Relaxed structures from a DFT study of F on C's site next to Ga on Si's site in SiC (P63mc); 4H polytype

They can include metastable forms, forms that only their symmetry keeps from distorting, and reference structures, such as a clean host or a free molecule. Many lattices were held, and may come from another functional. Learned potentials proposed many of the starting structures, and made any amorphous part.

A supercell with the defect (47 C, 1 F, 1 Ga and 47 Si atoms), relaxed in r2SCAN:
96
Lattice="9.2337 5.3311 0 -9.2337 5.3311 0 0 5.3311 10.0772" pbc="T T T"
Si -9.227 5.333 0.013
Si -3.084 5.331 0
Si 0.031 5.321 0.015
Si 6.17 5.322 0.008
Si -4.612 7.987 0.021
Si -1.522 7.988 0.045
Si 1.562 7.989 0.028
C -1.546 2.673 1.881
C 1.541 2.663 1.889
C -6.162 5.332 1.891
C -3.099 5.345 1.877
C 0.026 5.336 1.885
C 3.082 5.326 1.886
C 6.156 5.325 1.885
C -4.631 7.996 1.907
C -1.532 7.995 1.926
C 1.541 7.994 1.91
C 4.6 8.001 1.863
C -0.002 10.666 1.902
Si 0.007 1.776 2.5
Si -4.623 4.443 2.514
Si 1.547 4.438 2.524
Si 4.618 4.444 2.526
Si -1.54 4.486 2.455
Si -6.159 7.105 2.532
Si -3.085 7.12 2.525
Si 0.005 7.104 2.54
Si 3.073 7.101 2.516
Si 6.12 7.095 2.459
Si -1.539 9.776 2.533
Si 1.539 9.773 2.53
C -1.551 4.497 4.319
C 6.104 7.097 4.322
C 1.537 4.437 4.418
C -6.168 7.11 4.426
C -3.091 7.131 4.404
C -0.009 7.095 4.433
C 3.056 7.102 4.398
C -4.613 9.789 4.424
C -1.539 9.782 4.424
C 1.53 9.778 4.425
C 4.61 9.775 4.406
C -0.025 12.455 4.415
Si 7.626 8.039 4.68
Si -0.01 5.309 5.042
Si 3.073 5.334 5.043
Si -3.093 5.363 5.017
Si -4.622 8.015 5.042
Si -1.545 8.001 5.045
Si 1.524 7.99 5.043
Si 4.582 7.994 5.018
Si -3.067 10.687 5.041
Si 3.076 10.662 5.044
Si -7.704 8.003 5.052
Si -0.009 10.668 5.052
F 7.289 8.235 6.283
C -0.043 5.233 6.938
C -3.08 5.451 6.873
C 4.509 7.94 6.873
C -4.61 8.047 6.928
C -1.53 8.011 6.93
C 1.5 7.966 6.928
C -6.165 10.647 6.928
C 0.041 10.651 6.937
C 3.098 10.651 6.929
C -3.018 10.751 6.938
C 1.568 13.3 6.934
Si 3.046 8.857 7.544
Si 4.627 11.594 7.541
Si -1.545 6.219 7.55
Si 1.514 6.174 7.556
Si -6.153 8.892 7.558
Si -3.053 8.931 7.553
Si 0.001 8.879 7.558
Ga 5.946 9.005 7.634
Si 1.575 11.534 7.56
Si -4.624 11.56 7.551
Si -1.407 11.584 7.674
Si 0.036 14.086 7.677
C -3.072 8.893 9.447
C 3.087 8.878 9.447
C 4.63 11.548 9.443
C -4.617 11.553 9.449
C -1.533 6.215 9.451
C 1.538 6.213 9.453
C -6.153 8.885 9.451
C 0.011 8.883 9.454
C -1.519 11.529 9.531
C 1.555 11.551 9.455
C 0.029 14.213 9.534
C 6.179 8.866 9.562
Si -4.614 7.998 10.056
Si -1.533 7.997 10.06
Si 1.548 7.991 10.07
Si -6.154 10.661 10.074
Si 3.092 10.655 10.069

A supercell with the defect (47 C, 1 F, 1 Ga and 47 Si atoms), relaxed in HSE06:
96
Lattice="9.2337 5.3311 0 -9.2337 5.3311 0 0 5.3311 10.0772" pbc="T T T"
Si -3.085 5.332 0
Si 0.031 5.322 0.014
Si 6.17 5.322 0.008
Si -4.613 7.987 0.022
Si -1.522 7.988 0.047
Si 1.561 7.989 0.028
Si 0.007 10.664 0.013
C -1.546 2.673 1.882
C 1.541 2.663 1.888
C -6.162 5.332 1.891
C -3.099 5.346 1.876
C 0.026 5.336 1.885
C 3.082 5.326 1.886
C 6.156 5.325 1.885
C -4.631 7.996 1.908
C -1.532 7.995 1.928
C 1.541 7.993 1.91
C 4.6 8.001 1.863
C -0.002 10.665 1.902
Si 0.008 1.775 2.499
Si -4.623 4.443 2.514
Si 1.547 4.438 2.524
Si 4.618 4.444 2.527
Si -1.541 4.487 2.453
Si -6.159 7.104 2.532
Si -3.085 7.12 2.525
Si 0.005 7.104 2.541
Si 3.073 7.1 2.516
Si 6.119 7.095 2.458
Si -1.539 9.776 2.533
Si 1.539 9.773 2.53
C -1.552 4.499 4.317
C 6.102 7.097 4.321
C 1.537 4.436 4.418
C -6.167 7.11 4.426
C -3.091 7.132 4.405
C -0.009 7.094 4.434
C 3.055 7.101 4.398
C -4.612 9.79 4.425
C -1.539 9.782 4.425
C 1.53 9.778 4.425
C 4.61 9.775 4.406
C -0.024 12.454 4.413
Si 7.627 8.039 4.675
Si -0.011 5.308 5.042
Si 3.073 5.334 5.043
Si -3.093 5.363 5.016
Si -4.623 8.016 5.042
Si -1.545 8.001 5.045
Si 1.524 7.989 5.043
Si 4.582 7.994 5.017
Si -3.066 10.687 5.041
Si 3.076 10.662 5.044
Si -7.703 8.002 5.051
Si -0.009 10.668 5.052
F 7.296 8.233 6.279
C -0.045 5.228 6.939
C -3.081 5.451 6.873
C 4.508 7.94 6.873
C -4.61 8.049 6.928
C -1.529 8.012 6.931
C 1.499 7.964 6.929
C -6.165 10.647 6.928
C 0.042 10.652 6.937
C 3.099 10.65 6.929
C -3.014 10.755 6.94
C 1.568 13.299 6.934
Si 3.044 8.856 7.543
Si 4.626 11.596 7.54
Si -1.545 6.219 7.551
Si 1.513 6.172 7.556
Si -6.154 8.892 7.558
Si -3.051 8.933 7.553
Si 0.001 8.879 7.558
Ga 5.942 9.006 7.635
Si 1.576 11.534 7.56
Si -4.624 11.559 7.551
Si -1.402 11.592 7.676
Si 0.032 14.078 7.677
C -3.072 8.893 9.447
C 3.087 8.878 9.447
C 4.631 11.548 9.443
C -4.617 11.553 9.449
C -1.533 6.215 9.452
C 1.538 6.212 9.453
C -6.154 8.886 9.451
C 0.011 8.884 9.454
C -1.519 11.53 9.532
C 1.555 11.551 9.454
C 0.028 14.212 9.535
C 6.179 8.866 9.562
Si -4.615 7.998 10.055
Si -1.533 7.997 10.06
Si 1.548 7.99 10.069
Si -6.154 10.661 10.074
Si 3.092 10.656 10.068

A supercell with the defect (47 C, 1 F, 1 Ga and 47 Si atoms), relaxed in PBEsol:
96
Lattice="9.2337 5.3311 0 -9.2337 5.3311 0 0 5.3311 10.0772" pbc="T T T"
Si -9.228 5.335 0.013
Si -3.088 5.331 0.001
Si 0.03 5.322 0.013
Si 6.169 5.323 0.007
Si -4.614 7.987 0.021
Si -1.522 7.988 0.044
Si 1.561 7.99 0.027
C -1.546 2.674 1.884
C 1.542 2.665 1.887
C -6.163 5.332 1.891
C -3.102 5.346 1.878
C 0.027 5.337 1.885
C 3.082 5.326 1.885
C 6.156 5.325 1.885
C -4.632 7.996 1.907
C -1.532 7.994 1.927
C 1.54 7.994 1.91
C 4.599 8.002 1.863
C -0.003 10.665 1.902
Si 0.009 1.775 2.497
Si -4.624 4.443 2.515
Si 1.547 4.439 2.525
Si 4.618 4.444 2.526
Si -1.541 4.488 2.453
Si -6.16 7.104 2.532
Si -3.086 7.12 2.525
Si 0.004 7.105 2.541
Si 3.073 7.101 2.517
Si 6.12 7.096 2.459
Si -1.54 9.776 2.533
Si 1.538 9.773 2.529
C -1.551 4.5 4.322
C 6.103 7.097 4.327
C 1.537 4.437 4.418
C -6.167 7.11 4.426
C -3.091 7.13 4.406
C -0.009 7.095 4.434
C 3.057 7.102 4.399
C -4.613 9.789 4.424
C -1.54 9.782 4.425
C 1.53 9.777 4.425
C 4.61 9.775 4.406
C -0.018 12.451 4.407
Si 7.634 8.036 4.665
Si -0.009 5.312 5.043
Si 3.073 5.334 5.043
Si -3.093 5.361 5.018
Si -7.703 8.002 5.049
Si -4.623 8.014 5.043
Si -1.546 8 5.045
Si 1.525 7.991 5.043
Si 4.584 7.995 5.019
Si -3.069 10.685 5.042
Si -0.009 10.668 5.05
Si 3.075 10.662 5.045
F 7.347 8.208 6.303
C -0.04 5.239 6.939
C -3.077 5.442 6.875
C 4.517 7.942 6.875
C -4.612 8.045 6.929
C -1.531 8.012 6.93
C 1.501 7.968 6.929
C -6.166 10.648 6.927
C -3.022 10.745 6.94
C 0.035 10.656 6.936
C 3.097 10.651 6.929
C 1.559 13.303 6.931
Si 3.047 8.86 7.545
Si 4.626 11.591 7.541
Si -1.544 6.222 7.551
Si 1.514 6.177 7.556
Si -6.157 8.891 7.557
Si -3.056 8.93 7.553
Si -0.001 8.882 7.558
Ga 5.952 9 7.637
Si 1.57 11.537 7.559
Si -4.626 11.557 7.551
Si -1.425 11.576 7.672
Si 0.034 14.106 7.674
C -6.155 8.886 9.45
C -3.074 8.893 9.447
C 3.087 8.879 9.446
C 4.63 11.548 9.443
C -4.619 11.553 9.448
C -1.533 6.216 9.451
C 1.537 6.214 9.452
C 0.01 8.884 9.453
C -1.522 11.529 9.531
C 1.553 11.553 9.453
C 0.027 14.215 9.534
C 6.178 8.866 9.56
Si -4.616 7.998 10.055
Si -1.534 7.998 10.06
Si 1.548 7.992 10.068
Si -6.155 10.661 10.074
Si 3.092 10.656 10.068

A supercell with the defect (47 C, 1 F, 1 Ga and 47 Si atoms), relaxed in RPBE:
96
Lattice="9.2337 5.3311 0 -9.2337 5.3311 0 0 5.3311 10.0772" pbc="T T T"
Si -9.228 5.335 0.013
Si -3.088 5.331 0.001
Si 0.031 5.322 0.014
Si 6.169 5.323 0.009
Si -4.614 7.986 0.023
Si -1.52 7.986 0.048
Si 1.562 7.989 0.028
C -1.546 2.674 1.884
C 1.543 2.665 1.885
C -6.164 5.332 1.891
C -3.103 5.347 1.877
C 0.028 5.337 1.885
C 3.082 5.326 1.885
C 6.156 5.325 1.886
C -4.632 7.996 1.909
C -1.532 7.994 1.931
C 1.54 7.993 1.911
C 4.598 8.002 1.862
C -0.003 10.664 1.901
Si 0.012 1.774 2.495
Si -4.625 4.443 2.515
Si 1.547 4.438 2.525
Si 4.618 4.444 2.528
Si -1.541 4.489 2.451
Si -6.16 7.104 2.533
Si -3.086 7.12 2.526
Si 0.005 7.104 2.543
Si 3.072 7.1 2.517
Si 6.118 7.095 2.457
Si -1.54 9.776 2.534
Si 1.538 9.772 2.53
C -1.551 4.503 4.318
C 6.1 7.096 4.323
C 1.537 4.437 4.417
C -6.167 7.11 4.427
C -3.091 7.132 4.406
C -0.009 7.094 4.436
C 3.055 7.101 4.398
C -4.613 9.79 4.425
C -1.54 9.783 4.425
C 1.53 9.777 4.425
C 4.609 9.775 4.406
C -0.016 12.45 4.403
Si 7.635 8.036 4.648
Si -0.01 5.31 5.045
Si 3.072 5.334 5.043
Si -3.093 5.362 5.016
Si -7.704 8.002 5.049
Si -4.623 8.015 5.043
Si -1.546 8.001 5.046
Si 1.524 7.99 5.044
Si 4.583 7.995 5.016
Si -3.068 10.687 5.044
Si -0.009 10.669 5.05
Si 3.075 10.662 5.045
F 7.359 8.201 6.289
C -0.044 5.231 6.941
C -3.077 5.449 6.872
C 4.512 7.938 6.872
C -4.612 8.048 6.929
C -1.531 8.013 6.931
C 1.499 7.966 6.93
C -6.167 10.647 6.928
C 0.035 10.658 6.935
C 3.098 10.651 6.929
C -3.017 10.753 6.942
C 1.558 13.302 6.931
Si 3.046 8.858 7.544
Si 4.626 11.593 7.541
Si -1.543 6.222 7.551
Si 1.51 6.174 7.556
Si -6.159 8.891 7.557
Si -3.054 8.934 7.553
Si -0.002 8.884 7.558
Ga 5.953 9 7.641
Si 1.571 11.536 7.56
Si -4.626 11.556 7.551
Si -1.415 11.593 7.678
Si 0.024 14.088 7.68
C -6.155 8.886 9.45
C -3.074 8.893 9.447
C 3.088 8.879 9.446
C 4.63 11.547 9.443
C -4.619 11.553 9.448
C -1.533 6.216 9.452
C 1.537 6.214 9.452
C 0.011 8.885 9.453
C -1.522 11.528 9.536
C 1.554 11.553 9.453
C 0.027 14.215 9.538
C 6.179 8.865 9.571
Si -4.616 7.998 10.054
Si -1.534 7.998 10.06
Si 1.549 7.992 10.067
Si -6.156 10.661 10.074
Si 3.092 10.656 10.068
